Relaxed surfaces of La2Pr2O4Se3 (Amm2)

Miller indices refer to the conventional cell with roughly a = 8.6 Å, b = 4.1 Å, c = 13.2 Å. A slab's termination, or an adsorbate's site, needn't be the most stable one. Unless it was free, the lattice is the bulk crystal's, which may come from another functional.

A (100) slab (4 La, 8 O, 4 Pr and 6 Se atoms), relaxed in r2SCAN with the first 8 atoms held:
22
Lattice="4.0854 0 0 0 13.1563 0 0 0 24.2085" pbc="T T F"
Se 0 0.221 10.861
Se 2.043 6.799 10.861
Pr 2.043 2.3 12.104
O 0 3.589 12.104
Pr 0 8.878 12.104
O 2.043 10.167 12.104
Se 0 0.221 13.347
Se 2.043 6.799 13.347
O 0 3.284 7.981
Se 0 12.944 8.05
Pr 2.043 2.113 8.067
La 2.043 11.04 9.856
O 2.043 3.331 9.989
La 0 4.535 9.972
O 0 10.001 10.044
O 2.043 3.422 14.164
O 0 9.91 14.22
La 2.043 11.113 14.236
La 0 4.461 14.353
Pr 0 8.691 16.141
Se 2.043 6.366 16.159
O 2.043 9.863 16.228

A (100) slab (4 La, 8 O, 4 Pr and 6 Se atoms), relaxed in r2SCAN with the first 13 atoms held:
22
Lattice="4.0854 0 0 0 13.1563 0 0 0 24.2085" pbc="T T F"
O 0 3.284 6.731
Pr 2.043 2.113 6.817
Se 0 12.944 6.8
La 2.043 11.04 8.606
O 2.043 3.331 8.739
La 0 4.535 8.722
O 0 10.001 8.794
Se 0 0.221 9.611
Se 2.043 6.799 9.611
Pr 2.043 2.3 10.854
O 0 3.589 10.854
Pr 0 8.878 10.854
O 2.043 10.167 10.854
Se 0 0.374 12.275
Se 2.043 6.851 12.496
O 2.043 3.431 12.913
O 0 10.003 12.926
La 2.043 11.181 12.953
La 0 4.421 13.085
Pr 0 8.709 14.79
O 2.043 9.855 14.925
Se 2.043 6.34 15.042

A (100) slab with H added as an adsorbate (1 H, 8 La, 16 O, 8 Pr and 12 Se atoms), relaxed in r2SCAN with the first 26 atoms held:
45
Lattice="8.1708 0 0 0 13.1563 0 0 0 24.2085" pbc="T T F"
O 0 3.284 6.731
O 4.085 3.284 6.731
Pr 2.043 2.113 6.817
Pr 6.128 2.113 6.817
Se 0 12.944 6.8
Se 4.085 12.944 6.8
La 2.043 11.04 8.606
La 6.128 11.04 8.606
O 2.043 3.331 8.739
O 6.128 3.331 8.739
La 0 4.535 8.722
La 4.085 4.535 8.722
O 0 10.001 8.794
O 4.085 10.001 8.794
Se 0 0.221 9.611
Se 4.085 0.221 9.611
Se 2.043 6.799 9.611
Se 6.128 6.799 9.611
Pr 2.043 2.3 10.854
Pr 6.128 2.3 10.854
O 0 3.589 10.854
O 4.085 3.589 10.854
Pr 0 8.878 10.854
Pr 4.085 8.878 10.854
O 2.043 10.167 10.854
O 6.128 10.167 10.854
Se 2.044 6.761 12.337
Se 6.127 6.859 12.365
Se 0.02 0.527 12.612
Se 4.063 0.533 12.636
O 6.128 3.539 12.911
O 0 10.025 12.92
O 4.085 10.023 12.919
La 2.044 11.278 12.927
La 6.126 11.275 12.931
La 4.18 4.528 13.097
La 8.076 4.53 13.097
O 2.042 3.291 13.156
H 2.047 2.429 13.604
Pr 0.006 8.818 14.819
Pr 4.079 8.82 14.821
O 2.043 9.933 14.93
O 6.128 9.926 14.925
Se 2.043 6.375 14.963
Se 6.126 6.386 14.978

A (100) slab with H added as an adsorbate (1 H, 8 La, 16 O, 8 Pr and 12 Se atoms, net moment 1 μB), relaxed in r2SCAN with the first 26 atoms held:
45
Lattice="8.1708 0 0 0 13.1563 0 0 0 24.2085" pbc="T T F"
O 0 3.284 6.731
O 4.085 3.284 6.731
Pr 2.043 2.113 6.817
Pr 6.128 2.113 6.817
Se 0 12.944 6.8
Se 4.085 12.944 6.8
La 2.043 11.04 8.606
La 6.128 11.04 8.606
O 2.043 3.331 8.739
O 6.128 3.331 8.739
La 0 4.535 8.722
La 4.085 4.535 8.722
O 0 10.001 8.794
O 4.085 10.001 8.794
Se 0 0.221 9.611
Se 4.085 0.221 9.611
Se 2.043 6.799 9.611
Se 6.128 6.799 9.611
Pr 2.043 2.3 10.854
Pr 6.128 2.3 10.854
O 0 3.589 10.854
O 4.085 3.589 10.854
Pr 0 8.878 10.854
Pr 4.085 8.878 10.854
O 2.043 10.167 10.854
O 6.128 10.167 10.854
Se 4.088 0.374 12.27
Se 8.169 0.374 12.27
Se 2.043 6.825 12.412
Se 6.128 7.054 12.607
O 2.043 3.449 12.9
O 6.128 3.494 12.9
O 0.007 9.998 12.934
O 4.078 9.998 12.934
La 2.043 11.159 12.973
La 6.128 11.155 12.964
La 0.009 4.454 13.071
La 4.077 4.454 13.071
Pr 4.103 8.669 14.795
Pr 8.154 8.669 14.795
O 2.043 9.794 14.922
O 6.129 9.841 14.932
Se 2.044 6.31 14.967
Se 6.124 6.285 15.722
H 6.129 6.072 17.183

A (100) slab with H added as an adsorbate (1 H, 8 La, 16 O, 8 Pr and 12 Se atoms), relaxed in r2SCAN with the first 26 atoms held:
45
Lattice="8.1708 0 0 0 13.1563 0 0 0 24.2085" pbc="T T F"
O 0 3.284 6.731
O 4.085 3.284 6.731
Pr 2.043 2.113 6.817
Pr 6.128 2.113 6.817
Se 0 12.944 6.8
Se 4.085 12.944 6.8
La 2.043 11.04 8.606
La 6.128 11.04 8.606
O 2.043 3.331 8.739
O 6.128 3.331 8.739
La 0 4.535 8.722
La 4.085 4.535 8.722
O 0 10.001 8.794
O 4.085 10.001 8.794
Se 0 0.221 9.611
Se 4.085 0.221 9.611
Se 2.043 6.799 9.611
Se 6.128 6.799 9.611
Pr 2.043 2.3 10.854
Pr 6.128 2.3 10.854
O 0 3.589 10.854
O 4.085 3.589 10.854
Pr 0 8.878 10.854
Pr 4.085 8.878 10.854
O 2.043 10.167 10.854
O 6.128 10.167 10.854
Se 0.011 0.387 12.274
Se 4.084 0.386 12.273
Se 6.16 6.836 12.384
Se 2.034 7.062 12.794
O 2.046 3.5 12.896
O 6.123 3.461 12.893
O 0.007 10.036 12.928
O 4.101 10.018 12.927
La 6.131 11.196 12.947
La 8.159 4.454 13.036
La 2.064 11.174 12.952
La 4.083 4.475 13.075
Pr 4.098 8.704 14.805
Pr 0.025 8.759 14.792
O 6.155 9.855 14.904
Se 6.306 6.349 14.992
O 2.074 9.857 14.958
H 1.312 6.127 15.897
Se 2.785 6.076 15.996

A (100) slab (8 La, 16 O, 8 Pr and 12 Se atoms), relaxed in r2SCAN with the first 26 atoms held:
44
Lattice="8.1708 0 0 0 13.1563 0 0 0 24.2085" pbc="T T F"
O 0 3.284 6.731
O 4.085 3.284 6.731
Pr 2.043 2.113 6.817
Pr 6.128 2.113 6.817
Se 0 12.944 6.8
Se 4.085 12.944 6.8
La 2.043 11.04 8.606
La 6.128 11.04 8.606
O 2.043 3.331 8.739
O 6.128 3.331 8.739
La 0 4.535 8.722
La 4.085 4.535 8.722
O 0 10.001 8.794
O 4.085 10.001 8.794
Se 0 0.221 9.611
Se 4.085 0.221 9.611
Se 2.043 6.799 9.611
Se 6.128 6.799 9.611
Pr 2.043 2.3 10.854
Pr 6.128 2.3 10.854
O 0 3.589 10.854
O 4.085 3.589 10.854
Pr 0 8.878 10.854
Pr 4.085 8.878 10.854
O 2.043 10.167 10.854
O 6.128 10.167 10.854
Se 0 0.376 12.278
Se 4.086 0.376 12.278
Se 2.043 6.846 12.5
Se 6.128 6.852 12.521
O 2.043 3.427 12.914
O 6.128 3.429 12.914
O 0 10.001 12.926
O 4.085 10.001 12.926
La 2.043 11.178 12.954
La 6.128 11.177 12.955
La 0.001 4.417 13.088
La 4.085 4.417 13.088
Pr 0 8.703 14.786
Pr 4.085 8.703 14.786
O 2.043 9.851 14.923
O 6.128 9.851 14.923
Se 2.043 6.335 15.043
Se 6.128 6.336 15.054

A (100) slab (8 La, 16 O, 8 Pr and 12 Se atoms), relaxed in HSE06+D4 with the first 26 atoms held:
44
Lattice="8.1708 0 0 0 13.1563 0 0 0 24.2085" pbc="T T F"
O 0 3.284 6.731
O 4.085 3.284 6.731
Pr 2.043 2.113 6.817
Pr 6.128 2.113 6.817
Se 0 12.944 6.8
Se 4.085 12.944 6.8
La 2.043 11.04 8.606
La 6.128 11.04 8.606
O 2.043 3.331 8.739
O 6.128 3.331 8.739
La 0 4.535 8.722
La 4.085 4.535 8.722
O 0 10.001 8.794
O 4.085 10.001 8.794
Se 0 0.221 9.611
Se 4.085 0.221 9.611
Se 2.043 6.799 9.611
Se 6.128 6.799 9.611
Pr 2.043 2.3 10.854
Pr 6.128 2.3 10.854
O 0 3.589 10.854
O 4.085 3.589 10.854
Pr 0 8.878 10.854
Pr 4.085 8.878 10.854
O 2.043 10.167 10.854
O 6.128 10.167 10.854
Se 0 0.366 12.232
Se 4.085 0.366 12.232
Se 2.043 6.848 12.432
Se 6.128 6.848 12.432
O 2.043 3.456 12.884
O 6.128 3.456 12.884
O 0 10.008 12.903
O 4.085 10.008 12.903
La 2.043 11.175 12.918
La 6.128 11.175 12.918
La 0 4.442 13.038
La 4.085 4.442 13.038
Pr 0 8.732 14.763
Pr 4.085 8.732 14.763
O 2.043 9.865 14.883
O 6.128 9.865 14.883
Se 2.043 6.376 14.965
Se 6.128 6.376 14.965

A (100) slab with H added as an adsorbate (1 H, 8 La, 16 O, 8 Pr and 12 Se atoms, net moment 1 μB), relaxed in HSE06+D4 with the first 26 atoms held:
45
Lattice="8.1708 0 0 0 13.1563 0 0 0 24.2085" pbc="T T F"
O 0 3.284 6.731
O 4.085 3.284 6.731
Pr 2.043 2.113 6.817
Pr 6.128 2.113 6.817
Se 0 12.944 6.8
Se 4.085 12.944 6.8
La 2.043 11.04 8.606
La 6.128 11.04 8.606
O 2.043 3.331 8.739
O 6.128 3.331 8.739
La 0 4.535 8.722
La 4.085 4.535 8.722
O 0 10.001 8.794
O 4.085 10.001 8.794
Se 0 0.221 9.611
Se 4.085 0.221 9.611
Se 2.043 6.799 9.611
Se 6.128 6.799 9.611
Pr 2.043 2.3 10.854
Pr 6.128 2.3 10.854
O 0 3.589 10.854
O 4.085 3.589 10.854
Pr 0 8.878 10.854
Pr 4.085 8.878 10.854
O 2.043 10.167 10.854
O 6.128 10.167 10.854
Se 8.163 0.403 12.236
Se 2.061 6.762 12.299
Se 6.112 6.835 12.272
O 6.163 3.539 12.887
O 4.078 9.999 12.9
O 8.159 10.037 12.9
La 2.067 11.257 12.905
La 6.079 11.258 12.909
Se 4 0.582 12.977
La 8.081 4.577 13.047
O 2.005 3.298 13.128
La 4.195 4.486 13.074
H 2.175 2.457 13.586
Pr 4.071 8.817 14.805
Pr 8.165 8.83 14.78
Se 2.038 6.396 14.898
Se 6.12 6.408 14.89
O 2.037 9.921 14.888
O 6.115 9.921 14.885

A (100) slab with H added as an adsorbate (1 H, 8 La, 16 O, 8 Pr and 12 Se atoms, net moment 1 μB), relaxed in HSE06+D4 with the first 26 atoms held:
45
Lattice="8.1708 0 0 0 13.1563 0 0 0 24.2085" pbc="T T F"
O 0 3.284 6.731
O 4.085 3.284 6.731
Pr 2.043 2.113 6.817
Pr 6.128 2.113 6.817
Se 0 12.944 6.8
Se 4.085 12.944 6.8
La 2.043 11.04 8.606
La 6.128 11.04 8.606
O 2.043 3.331 8.739
O 6.128 3.331 8.739
La 0 4.535 8.722
La 4.085 4.535 8.722
O 0 10.001 8.794
O 4.085 10.001 8.794
Se 0 0.221 9.611
Se 4.085 0.221 9.611
Se 2.043 6.799 9.611
Se 6.128 6.799 9.611
Pr 2.043 2.3 10.854
Pr 6.128 2.3 10.854
O 0 3.589 10.854
O 4.085 3.589 10.854
Pr 0 8.878 10.854
Pr 4.085 8.878 10.854
O 2.043 10.167 10.854
O 6.128 10.167 10.854
Se 4.087 0.364 12.231
Se 8.169 0.364 12.231
Se 2.043 6.825 12.376
Se 6.128 7.06 12.566
O 2.043 3.461 12.875
O 6.129 3.506 12.875
O 0.007 10.002 12.911
O 4.078 10.002 12.911
La 2.043 11.148 12.943
La 6.128 11.146 12.935
La 0.009 4.461 13.031
La 4.078 4.46 13.032
Pr 4.102 8.667 14.752
Pr 8.153 8.668 14.752
Se 2.043 6.323 14.908
O 2.042 9.782 14.871
O 6.128 9.824 14.884
Se 6.132 6.304 15.627
H 6.135 6.093 17.09
